Relaxed structures: F-43m GaAs(100) on P21/c NdS2(100)

4 cells of GaAs(100) on 2 of NdS2(100), with [01-1] along [001]; the film is strained by +1.0% and +0.6% in the plane and −0.8% along its normal. The learned potential PET-MAD placed the film on the substrate, for up to three pairs of terminations. DFT then relaxed up to 6 Å on each side of the interface, with the rest of the substrate held and the rest of the film rigid, and the same atoms of each slab alone.

The interface (32 As, 32 Ga, 24 Nd and 48 S atoms), relaxed in r2SCAN+rVV10:
136
Lattice="0 8.0378 0 -8.0703 0 0 0 0 60.48" pbc="T T F"
S -6.995 1.015 7.838
S -2.96 1.015 7.838
S -7.126 5.035 7.84
S -3.091 5.035 7.84
Nd -4.87 2.971 8.673
Nd -0.835 2.971 8.673
Nd -5.216 6.991 8.671
Nd -1.181 6.991 8.671
S -6.675 3.16 10.912
S -2.639 3.16 10.912
S -7.451 7.18 10.914
S -3.416 7.18 10.914
S -4.66 0.851 10.956
S -0.625 0.851 10.956
S -5.429 4.869 10.955
S -1.394 4.869 10.955
Nd -6.903 1.036 13.223
Nd -2.868 1.036 13.223
Nd -7.22 5.054 13.223
Nd -3.185 5.054 13.223
S -4.999 3.005 13.964
S -0.964 3.005 13.964
S -5.089 7.024 13.964
S -1.054 7.024 13.964
S -7.016 1.003 16.118
S -2.981 1.003 16.118
S -7.106 5.022 16.118
S -3.071 5.022 16.118
Nd -4.885 2.973 16.859
Nd -0.85 2.973 16.859
Nd -5.203 6.992 16.859
Nd -1.167 6.992 16.859
S -4.662 0.858 19.111
S -0.626 0.858 19.111
S -6.679 3.153 19.07
S -2.644 3.153 19.07
S -5.426 4.877 19.111
S -1.391 4.877 19.111
S -7.444 7.172 19.07
S -3.409 7.172 19.07
Nd -6.903 1.038 21.322
Nd -2.868 1.038 21.322
Nd -7.22 5.057 21.322
Nd -3.185 5.057 21.322
S -4.999 3.008 22.063
S -0.964 3.008 22.063
S -5.089 7.027 22.063
S -1.054 7.027 22.063
S -7.016 1.006 24.217
S -2.981 1.006 24.217
S -7.106 5.025 24.217
S -3.071 5.025 24.217
Nd -4.885 2.976 24.958
Nd -0.85 2.976 24.958
Nd -5.203 6.995 24.958
Nd -1.167 6.995 24.958
S -4.67 0.867 27.242
S -0.617 0.873 27.209
S -6.673 3.149 27.202
S -2.648 3.156 27.157
S -5.418 4.886 27.242
S -1.401 4.892 27.209
S -7.44 7.175 27.157
S -3.415 7.168 27.202
Nd -2.821 1.021 29.412
Nd -6.896 1.089 29.429
Nd -7.267 5.04 29.413
Nd -3.192 5.108 29.43
S -4.838 2.989 30.227
S -1.117 3.066 30.241
S -5.25 7.008 30.227
S -0.9 7.085 30.242
Ga -3.095 3.029 32.093
Ga -6.993 7.048 32.092
As -3.022 0.73 32.623
As -7.056 1.309 32.624
As -7.066 4.749 32.623
As -3.031 5.328 32.624
Ga -5.041 1.024 34.06
Ga -1.01 1.021 34.053
Ga -5.046 5.042 34.06
Ga -1.007 5.04 34.053
As -5.031 3.033 35.49
As -1.03 3.031 35.482
As -0.988 7.05 35.483
As -5.056 7.052 35.49
Ga -7.068 3.032 36.876
Ga -3.027 3.032 36.899
Ga -7.061 7.051 36.899
Ga -3.02 7.051 36.876
As -7.062 1.023 38.301
As -3.027 1.023 38.301
As -7.062 5.042 38.301
As -3.027 5.042 38.301
Ga -5.044 1.023 39.703
Ga -1.009 1.023 39.703
Ga -5.044 5.042 39.703
Ga -1.009 5.042 39.703
As -5.044 3.032 41.104
As -1.009 3.032 41.104
As -5.044 7.051 41.104
As -1.009 7.051 41.104
Ga -7.062 3.032 42.506
Ga -3.027 3.032 42.506
Ga -7.062 7.051 42.506
Ga -3.027 7.051 42.506
As -7.062 1.023 43.908
As -3.027 1.023 43.908
As -7.062 5.042 43.908
As -3.027 5.042 43.908
Ga -5.044 1.023 45.309
Ga -1.009 1.023 45.309
Ga -5.044 5.042 45.309
Ga -1.009 5.042 45.309
As -5.044 3.032 46.711
As -1.009 3.032 46.711
As -5.044 7.051 46.711
As -1.009 7.051 46.711
Ga -7.062 3.032 48.113
Ga -3.027 3.032 48.113
Ga -7.062 7.051 48.113
Ga -3.027 7.051 48.113
As -7.061 1.024 49.508
As -3.025 1.022 49.509
As -7.06 5.041 49.509
As -3.026 5.043 49.508
Ga -5.044 1.023 50.942
Ga -1.008 1.025 50.942
Ga -5.043 5.044 50.942
Ga -1.009 5.042 50.942
As -4.77 3.034 52.442
As -1.28 3.036 52.44
As -5.315 7.054 52.44
As -0.735 7.053 52.442
Ga -7.06 3.035 52.532
Ga -3.025 7.054 52.532

The strained slab of F-43m GaAs(100) alone (32 As and 32 Ga atoms), relaxed in r2SCAN+rVV10:
64
Lattice="0 8.0378 0 -8.0703 0 0 0 0 33.6" pbc="T T F"
Ga -3.028 3.044 6.709
Ga -7.064 7.063 6.708
As -3.028 0.744 6.84
As -7.064 1.325 6.839
As -7.063 4.762 6.84
As -3.029 5.344 6.839
Ga -5.046 1.034 8.351
Ga -1.01 1.034 8.351
Ga -5.046 5.053 8.352
Ga -1.011 5.053 8.351
As -5.043 3.043 9.785
As -1.012 3.044 9.785
As -5.047 7.062 9.785
As -1.008 7.062 9.785
Ga -7.062 3.043 11.185
Ga -3.027 3.043 11.187
Ga -7.063 7.062 11.187
Ga -3.027 7.062 11.185
As -7.063 1.034 12.596
As -3.027 1.034 12.596
As -7.063 5.053 12.596
As -3.027 5.053 12.596
Ga -5.045 1.034 13.997
Ga -1.01 1.034 13.997
Ga -5.045 5.053 13.997
Ga -1.01 5.053 13.997
As -5.045 3.043 15.399
As -1.01 3.043 15.399
As -5.045 7.062 15.399
As -1.01 7.062 15.399
Ga -7.063 3.043 16.801
Ga -3.027 3.043 16.801
Ga -7.063 7.062 16.801
Ga -3.027 7.062 16.801
As -7.063 1.034 18.202
As -3.027 1.034 18.202
As -7.063 5.053 18.202
As -3.027 5.053 18.202
Ga -5.045 1.034 19.604
Ga -1.01 1.034 19.604
Ga -5.045 5.053 19.604
Ga -1.01 5.053 19.604
As -5.045 3.043 21.006
As -1.01 3.043 21.006
As -5.045 7.062 21.006
As -1.01 7.062 21.006
Ga -7.063 3.043 22.407
Ga -3.027 3.043 22.407
Ga -7.063 7.062 22.407
Ga -3.027 7.062 22.407
As -7.061 1.035 23.802
As -3.026 1.033 23.804
As -7.061 5.052 23.804
As -3.026 5.054 23.802
Ga -5.045 1.034 25.237
Ga -1.008 1.036 25.237
Ga -5.044 5.055 25.237
Ga -1.01 5.053 25.237
As -4.771 3.045 26.737
As -1.28 3.046 26.735
As -5.315 7.065 26.735
As -0.736 7.064 26.737
Ga -7.061 3.046 26.826
Ga -3.026 7.065 26.826

The interface (32 As, 32 Ga, 24 Nd and 48 S atoms), relaxed in r2SCAN+rVV10:
136
Lattice="0 8.0378 0 -8.0703 0 0 0 0 60.48" pbc="T T F"
S -6.995 1.015 6.931
S -2.96 1.015 6.931
S -7.126 5.035 6.934
S -3.091 5.035 6.934
Nd -4.87 2.971 7.766
Nd -0.835 2.971 7.766
Nd -5.216 6.991 7.765
Nd -1.181 6.991 7.765
S -4.66 0.851 10.049
S -0.625 0.851 10.049
S -6.675 3.16 10.006
S -2.639 3.16 10.006
S -5.429 4.869 10.049
S -1.394 4.869 10.049
S -7.451 7.18 10.007
S -3.416 7.18 10.007
Nd -6.903 1.036 12.317
Nd -2.868 1.036 12.317
Nd -7.22 5.054 12.317
Nd -3.185 5.054 12.317
S -4.999 3.005 13.057
S -0.964 3.005 13.057
S -5.089 7.024 13.057
S -1.054 7.024 13.057
S -7.016 1.003 15.212
S -2.981 1.003 15.212
S -7.106 5.022 15.212
S -3.071 5.022 15.212
Nd -4.885 2.973 15.952
Nd -0.85 2.973 15.952
Nd -5.203 6.992 15.952
Nd -1.167 6.992 15.952
S -4.662 0.858 18.204
S -0.626 0.858 18.204
S -6.679 3.153 18.163
S -2.644 3.153 18.163
S -5.426 4.877 18.204
S -1.391 4.877 18.204
S -7.444 7.172 18.163
S -3.409 7.172 18.163
Nd -6.903 1.038 20.415
Nd -2.868 1.038 20.415
Nd -7.22 5.057 20.415
Nd -3.185 5.057 20.415
S -4.999 3.008 21.156
S -0.964 3.008 21.156
S -5.089 7.027 21.156
S -1.054 7.027 21.156
S -7.016 1.006 23.31
S -2.981 1.006 23.31
S -7.106 5.025 23.31
S -3.071 5.025 23.31
Nd -4.885 2.976 24.051
Nd -0.85 2.976 24.051
Nd -5.203 6.995 24.051
Nd -1.167 6.995 24.051
S -7.387 7.228 26.244
S -3.364 7.205 26.219
S -4.57 0.931 26.29
S -0.58 0.916 26.304
S -2.638 3.199 26.287
S -6.625 3.252 26.308
S -5.32 4.95 26.327
S -1.397 4.934 26.303
Nd -6.724 1.132 28.403
Nd -2.726 1.122 28.531
Nd -7.098 5.299 28.498
Nd -3.045 5.195 28.61
S -0.75 3.115 29.084
S -4.83 7.274 29.247
S -1.017 7.139 29.338
S -5.1 3.191 29.481
As -2.074 2.93 30.94
As -6.622 5.76 31.412
Ga -6.113 3.349 31.745
Ga -0.229 2.325 32.451
Ga -0.282 6.174 32.955
Ga -4.906 6.365 33.008
As -4.549 0.567 33.697
As -4.554 4.116 33.793
As -0.562 0.324 33.912
As -0.594 4.13 34.142
Ga -2.671 0.227 35.248
Ga -6.49 0.271 35.236
Ga -2.656 4.165 35.407
Ga -6.517 4.283 35.353
As -6.579 2.244 36.721
As -6.572 6.316 36.721
As -2.58 6.26 36.7
As -2.571 2.167 36.768
Ga -4.575 2.238 38.13
Ga -0.54 2.238 38.13
Ga -4.575 6.257 38.13
Ga -0.54 6.257 38.13
As -4.575 0.229 39.531
As -0.54 0.229 39.531
As -4.575 4.247 39.531
As -0.54 4.247 39.531
Ga -6.592 0.229 40.933
Ga -2.557 0.229 40.933
Ga -6.592 4.247 40.933
Ga -2.557 4.247 40.933
As -6.592 2.238 42.335
As -2.557 2.238 42.335
As -6.592 6.257 42.335
As -2.557 6.257 42.335
Ga -4.575 2.238 43.736
Ga -0.54 2.238 43.736
Ga -4.575 6.257 43.736
Ga -0.54 6.257 43.736
As -4.575 0.229 45.138
As -0.54 0.229 45.138
As -4.575 4.247 45.138
As -0.54 4.247 45.138
Ga -6.592 0.229 46.54
Ga -2.557 0.229 46.54
Ga -6.592 4.247 46.54
Ga -2.557 4.247 46.54
As -6.592 2.238 47.941
As -2.557 2.238 47.941
As -6.592 6.257 47.941
As -2.557 6.257 47.941
Ga -4.554 2.241 49.342
Ga -0.562 2.241 49.346
Ga -4.597 6.26 49.346
Ga -0.519 6.26 49.342
As -4.58 0.234 50.771
As -0.543 0.229 50.769
As -4.578 4.248 50.769
As -0.545 4.253 50.771
Ga -6.598 0.734 52.078
Ga -6.596 3.744 52.073
Ga -2.562 4.753 52.078
Ga -2.561 7.763 52.073
As -6.63 2.243 53.857
As -2.595 6.262 53.857

The strained slab of F-43m GaAs(100) alone (32 As and 32 Ga atoms), relaxed in r2SCAN+rVV10:
64
Lattice="0 8.0378 0 -8.0703 0 0 0 0 36" pbc="T T F"
As -6.273 6.137 6.653
Ga -6.481 3.571 7.272
Ga -0.89 2.751 7.455
As -4.028 2.867 8.018
Ga -4.704 6.744 8.296
Ga -7.816 6.703 8.42
As -0.216 0.87 9.309
As -0.272 4.575 9.43
As -4.253 0.834 9.49
As -4.153 4.726 9.627
Ga -2.138 0.694 10.826
Ga -6.352 0.767 10.847
Ga -6.328 4.744 10.877
Ga -2.124 4.727 10.997
As -6.265 2.746 12.302
As -2.216 2.679 12.313
As -6.261 6.778 12.276
As -2.217 6.772 12.312
Ga -4.24 2.737 13.707
Ga -0.204 2.737 13.707
Ga -4.24 6.756 13.707
Ga -0.204 6.756 13.707
As -4.24 0.727 15.109
As -0.204 0.727 15.109
As -4.24 4.746 15.109
As -0.204 4.746 15.109
Ga -6.257 0.727 16.511
Ga -2.222 0.727 16.511
Ga -6.257 4.746 16.511
Ga -2.222 4.746 16.511
As -6.257 2.737 17.913
As -2.222 2.737 17.913
As -6.257 6.756 17.913
As -2.222 6.756 17.913
Ga -4.24 2.737 19.314
Ga -0.204 2.737 19.314
Ga -4.24 6.756 19.314
Ga -0.204 6.756 19.314
As -4.24 0.727 20.716
As -0.204 0.727 20.716
As -4.24 4.746 20.716
As -0.204 4.746 20.716
Ga -6.257 0.727 22.117
Ga -2.222 0.727 22.117
Ga -6.257 4.746 22.117
Ga -2.222 4.746 22.117
As -6.257 2.737 23.519
As -2.222 2.737 23.519
As -6.257 6.756 23.519
As -2.222 6.756 23.519
Ga -4.219 2.74 24.919
Ga -0.226 2.74 24.924
Ga -4.261 6.759 24.924
Ga -0.183 6.759 24.919
As -4.245 0.733 26.349
As -0.208 0.728 26.346
As -4.243 4.747 26.346
As -0.21 4.752 26.349
Ga -2.226 0.224 27.651
Ga -6.263 1.233 27.656
Ga -6.261 4.243 27.651
Ga -2.227 5.252 27.656
As -6.295 2.742 29.435
As -2.26 6.761 29.435
